Relaxed crystal structures

BiVO4 (C2/c), relaxed in PBE:
{"group": "C2/c", "cell": {"a": 11.682, "b": 4.836, "c": 5.469, "beta": 100.21}, "sites": [["Bi", "4e", 0, 0.2621, 0.25], ["V", "4c", 0.25, 0.25, 0], ["O", "8f", 0.2024, -0.0194, 0.7278], ["O", "8f", 0.0993, 0.3991, 0.9448]]}

BiVO4 (P4/nbm), relaxed in PBE:
{"group": "P4/nbm", "origin": 2, "cell": {"a": 5.68, "c": 4.839}, "sites": [["Bi", "2a", 0.25, 0.25, 0], ["V", "2d", 0.75, 0.25, 0.5], ["O", "8m", 0.0836, 0.9164, 0.2688]]}

YVO4 (P4/nbm), no spin, relaxed in PBE:
{"group": "P4/nbm", "origin": 2, "cell": {"a": 5.488, "c": 4.764}, "sites": [["Y", "2a", 0.25, 0.25, 0], ["V", "2d", 0.75, 0.25, 0.5], ["O", "8m", 0.0798, 0.9202, 0.2614]]}

BiVO4 (Cmc21), relaxed in PBE:
{"group": "Cmc2_1", "cell": {"a": 3.672, "b": 14.219, "c": 6.121}, "sites": [["Bi", "4a", 0.5, 0.3386, 0.46], ["V", "4a", 0, 0.4119, 0.0411], ["O", "4a", 0, 0.3019, 0.2655], ["O", "4a", 0, 0.3449, 0.8194], ["O", "4a", 0, 0.4747, 0.4515], ["O", "4a", 0.5, 0.4113, 0.1281]]}

BiVO4 (P21/m), relaxed in PBE:
{"group": "P2_1/m", "cell": {"a": 7.468, "b": 3.61, "c": 6.373, "beta": 78.88}, "sites": [["Bi", "2e", 0.781, 0.25, 0.6276], ["V", "2e", 0.1971, 0.25, -0.1244], ["O", "2e", 0.8591, 0.25, 0.0796], ["O", "2e", 0.241, 0.25, 0.1623], ["O", "2e", 0.4017, 0.25, 0.7314], ["O", "2e", 0.0739, 0.25, 0.6359]]}

BiVO4 (P21/m), no spin, relaxed in PBE:
{"group": "P2_1/m", "cell": {"a": 4.441, "b": 3.632, "c": 10.435, "beta": 94.26}, "sites": [["Bi", "2e", 0.7805, 0.75, 0.3789], ["V", "2e", 0.1294, 0.25, 0.1125], ["O", "2e", 0.041, 0.25, 0.2726], ["O", "2e", 0.4921, 0.25, 0.1222], ["O", "2e", 0.9767, 0.25, 0.9237], ["O", "2e", 0.7663, 0.25, 0.515]]}

BiVO4 (P2/c), relaxed in PBE:
{"group": "P2/c", "cell": {"a": 4.956, "b": 6.695, "c": 4.99, "beta": 86.9}, "sites": [["Bi", "2f", 0.5, 0.7159, 0.25], ["V", "2e", 0, 0.1653, 0.25], ["O", "4g", 0.2255, 0.3271, 0.3767], ["O", "4g", 0.2118, 0.0848, 0.9439]]}

LaVO4 (P4/nbm), no spin, relaxed in PBE:
{"group": "P4/nbm", "origin": 2, "cell": {"a": 5.822, "c": 4.82}, "sites": [["La", "2a", 0.25, 0.25, 0], ["V", "2d", 0.75, 0.25, 0.5], ["O", "8m", 0.0877, 0.9123, 0.2698]]}

BiVO4 (Cmcm), relaxed in PBE:
{"group": "Cmcm", "cell": {"a": 3.769, "b": 14.608, "c": 5.57}, "sites": [["Bi", "4c", 0, 0.8126, 0.75], ["V", "4c", 0, 0.4203, 0.25], ["O", "4b", 0, 0.5, 0], ["O", "8f", 0, 0.317, 0.0215], ["O", "4c", 0, 0.9156, 0.25]]}

BiVO4 (Cmcm), relaxed in PBE:
{"group": "Cmcm", "cell": {"a": 3.708, "b": 21.353, "c": 3.707}, "sites": [["Bi", "4c", 0, 0.3128, 0.25], ["V", "4c", 0, 0.0606, 0.25], ["O", "4c", 0, 0.1423, 0.25], ["O", "4c", 0, 0.557, 0.25], ["O", "4c", 0, 0.9571, 0.25], ["O", "4c", 0, 0.7503, 0.25]]}

BiVO4 (Ama2), relaxed in PBE:
{"group": "Ama2", "cell": {"a": 3.641, "b": 19.594, "c": 5.179}, "sites": [["Bi", "4b", 0.25, 0.3115, 0.04], ["V", "4b", 0.25, 0.0639, -0.0142], ["O", "4b", 0.25, 0.1366, -0.1961], ["O", "4b", 0.25, 0.5878, 0.7862], ["O", "4b", 0.25, 0.9618, -0.0688], ["O", "4b", 0.25, 0.7456, -0.1224]]}

BiVO4 (I4/mcm), relaxed in PBE:
{"group": "I4/mcm", "cell": {"a": 5.598, "c": 10.009}, "sites": [["Bi", "4c", 0, 0, 0], ["V", "4b", 0, 0.5, 0.25], ["O", "16l", 0.1685, 0.6685, 0.1375]]}

BiVO4 (Cc), relaxed in PBE:
{"group": "Cc", "cell": {"a": 11.439, "b": 5.05, "c": 5.904, "beta": 100.4}, "sites": [["Bi", "4a", 0, 0.2086, 0], ["V", "4a", 0.2425, 0.2759, 0.6735], ["O", "4a", 0.0969, 0.1098, 0.7025], ["O", "4a", 0.1896, 0.4837, -0.0199], ["O", "4a", 0.2949, 0.0494, 0.5136], ["O", "4a", 0.3922, 0.4047, 0.7967]]}
